Relaxed surfaces of Tl2PdAs4S2Se6 (Cm)

Miller indices refer to the conventional cell with roughly a = 9.1 Å, b = 13.3 Å, c = 6.7 Å, beta = 95.8°. A slab's termination, or an adsorbate's site, needn't be the most stable one. Unless it was free, the lattice is the bulk crystal's, which may come from another functional.

A (110) slab (8 As, 2 Pd, 4 S, 12 Se and 4 Tl atoms), relaxed in r2SCAN+rVV10 with the first 12 atoms held:
30
Lattice="6.663 0 0 0.4717 8.0031 0 0 0 27.6014" pbc="T T F"
As 4.316 4.025 11.334
Tl 6.464 0.025 11.778
S 3.894 1.914 11.987
Se 2.653 5.292 12.636
As 1.198 3.356 12.652
Se 5.908 4.797 12.965
Se 2.182 0.238 14.636
Se 5.437 0.115 15.218
As 3.845 1.916 15.333
Tl 4.05 5.339 15.74
Se 0.501 3.27 15.928
As 0.726 0.938 16.441
Se 3.142 5.244 7.218
Se 6.392 5.142 7.809
As 4.794 6.915 7.886
Se 1.059 0.348 8.366
Tl 4.773 2.333 8.535
As 1.672 6.034 8.967
S 4.398 7.168 10.087
Pd 2.547 1.098 10.19
Se 0.992 2.984 10.282
S 3.424 2.096 17.527
Pd 2.08 4.059 17.647
Se 0.463 5.902 17.782
As 3.899 6.969 18.847
Tl 5.925 3.025 19.102
S 3.391 4.854 19.453
Se 1.709 0.286 19.995
As 0.752 6.369 20.122
Se 5.402 7.661 20.576

A (010) slab (8 As, 2 Pd, 4 S, 12 Se and 4 Tl atoms), relaxed in r2SCAN+rVV10 with the first 18 atoms held:
30
Lattice="6.663 0 0 0.9434 8.9865 0 0 0 30.7046" pbc="T T F"
Tl 6.464 0.044 12.041
Pd 2.542 1.933 12.041
Tl 4.522 4.242 12.041
Se 0.973 2.924 13.647
S 3.894 0.931 13.722
Se 3.125 6.784 13.823
Se 6.38 6.234 14.047
As 4.316 2.657 15.103
As 1.198 1.191 15.289
As 1.67 5.684 15.416
As 4.788 7.15 15.602
Se 5.908 1.741 16.657
Se 2.653 2.291 16.882
S 4.366 5.424 16.982
Se 1.444 7.418 17.057
Tl 6.936 4.537 18.664
Pd 3.014 6.426 18.664
Tl 4.993 8.736 18.664
Se 2.694 2.214 7.257
Se 5.902 1.247 7.48
As 1.261 1.098 8.807
As 4.444 2.428 8.932
Se 0.936 2.853 10.416
S 3.904 0.843 10.456
S 4.375 5.336 20.249
Se 1.408 7.347 20.288
As 4.916 6.921 21.773
As 1.733 5.591 21.898
Se 6.373 5.74 23.225
Se 3.166 6.707 23.448

A (100) slab (24 As, 6 Pd, 12 S, 36 Se and 12 Tl atoms), relaxed in r2SCAN+rVV10 with the first 32 atoms held:
90
Lattice="13.2453 0 0 0 13.326 0 0 0 27.8798" pbc="T T F"
Tl 6.623 2.613 11.693
Tl 6.623 9.276 11.693
Se 5.017 6.162 13.011
Se 8.229 6.162 13.011
Se 5.017 12.825 13.011
Se 8.229 12.825 13.011
As 3.561 2.818 13.279
As 9.684 2.818 13.279
As 3.561 9.481 13.279
As 9.684 9.481 13.279
Se 1.782 4.481 13.645
Se 11.464 4.481 13.645
Se 1.782 11.144 13.645
Se 11.464 11.144 13.645
Pd 6.623 4.592 14.003
Pd 6.623 11.255 14.003
Se 2.007 1.226 14.195
Se 11.239 1.226 14.195
Se 2.007 7.889 14.195
Se 11.239 7.889 14.195
As 3.375 5.937 14.745
As 9.871 5.937 14.745
As 3.375 12.6 14.745
As 9.871 12.6 14.745
S 4.941 3.241 15.005
S 8.304 3.241 15.005
S 4.941 9.904 15.005
S 8.304 9.904 15.005
Tl 6.623 0.67 15.892
Tl 6.623 7.333 15.892
Tl 0 3.085 16.187
Tl 0 9.748 16.187
Tl 0 1.695 7.687
Se 1.676 12.334 8.304
Se 11.569 12.334 8.304
Se 1.609 5.633 8.529
Se 11.636 5.633 8.529
As 3.144 2.366 8.823
As 10.101 2.366 8.823
As 2.99 9.012 8.808
As 10.256 9.012 8.808
Se 4.806 10.648 9.128
Se 8.439 10.648 9.128
Se 4.856 4.052 9.244
Se 8.389 4.052 9.244
Pd 0 10.926 9.445
Pd 0 4.057 9.533
Se 4.706 0.746 9.629
Se 8.54 0.746 9.629
Se 4.493 7.479 9.878
Se 8.753 7.479 9.878
As 3.238 12.192 10.115
As 10.007 12.192 10.115
As 3.188 5.467 10.288
As 10.058 5.467 10.288
S 1.66 2.635 10.501
S 11.585 2.635 10.501
S 1.621 9.569 10.495
S 11.624 9.569 10.495
Tl 0 6.977 11.172
Tl 0 13.303 11.393
Se 1.63 6.718 17.599
Se 11.615 6.718 17.599
Se 1.612 0.029 17.704
Se 11.634 0.029 17.704
As 3.097 3.223 17.838
As 10.148 3.223 17.838
As 3.05 9.885 17.829
As 10.196 9.885 17.829
Se 4.804 11.628 18.029
Se 8.442 11.628 18.029
Se 4.821 4.931 18.084
Se 8.425 4.931 18.084
Pd 0 5.107 18.499
Pd 0 11.705 18.578
Se 4.661 8.348 18.757
Se 8.585 8.348 18.757
Se 4.617 1.749 18.974
Se 8.628 1.749 18.974
As 3.3 6.347 19.275
As 9.946 6.347 19.275
As 3.327 13.051 19.331
As 9.918 13.051 19.331
S 1.695 3.81 19.53
S 11.55 3.81 19.53
S 1.703 10.362 19.566
S 11.542 10.362 19.566
Tl 0 1.337 20.187
Tl 0 7.867 20.157
Tl 6.623 10.45 20.335

A (130) slab (12 As, 3 Pd, 6 S, 18 Se and 6 Tl atoms), relaxed in r2SCAN+rVV10 with the first 27 atoms held:
45
Lattice="6.663 0 0 1.415 15.0188 0 0 0 31.056" pbc="T T F"
Se 6.38 6.48 11.607
Pd 2.542 1.735 11.703
Tl 6.464 0.039 12.536
As 4.788 7.988 12.598
Se 0.973 3.333 12.707
As 1.67 6.59 13.078
S 3.894 1.577 13.654
Se 1.444 8.87 13.787
As 4.316 3.735 14.132
S 4.366 7.047 14.598
Tl 4.993 10.761 14.647
As 1.198 2.501 14.945
Se 3.597 13.828 15.125
Se 6.852 13.433 15.57
Pd 3.014 8.688 15.665
Se 5.908 3.598 15.931
Se 2.653 4.191 15.89
Tl 6.936 6.992 16.499
As 5.26 14.941 16.561
Se 1.444 10.286 16.67
As 2.141 13.543 17.04
S 4.366 8.53 17.616
Se 0.501 0.804 17.749
As 4.788 10.688 18.094
Tl 4.05 2.695 18.61
S 4.837 14 18.561
As 1.67 9.454 18.908
Se 4.089 14.667 7.365
Se 7.314 13.931 8.036
As 4.436 0.66 8.697
As 2.665 14.474 9.272
Se 0.961 1.785 9.811
S 3.901 0.027 10.804
Tl 4.804 3.518 10.773
Se 3.135 6.899 11.177
Pd 2.11 0.683 19.59
Se 3.101 11.174 19.792
Se 6.333 10.427 19.913
Tl 7.395 14.136 20.414
Se 0.538 2.315 20.574
S 3.481 0.529 21.504
As 4.016 2.656 22.077
As 0.844 1.551 22.832
Se 2.275 3.279 23.653
Se 5.482 2.333 23.912
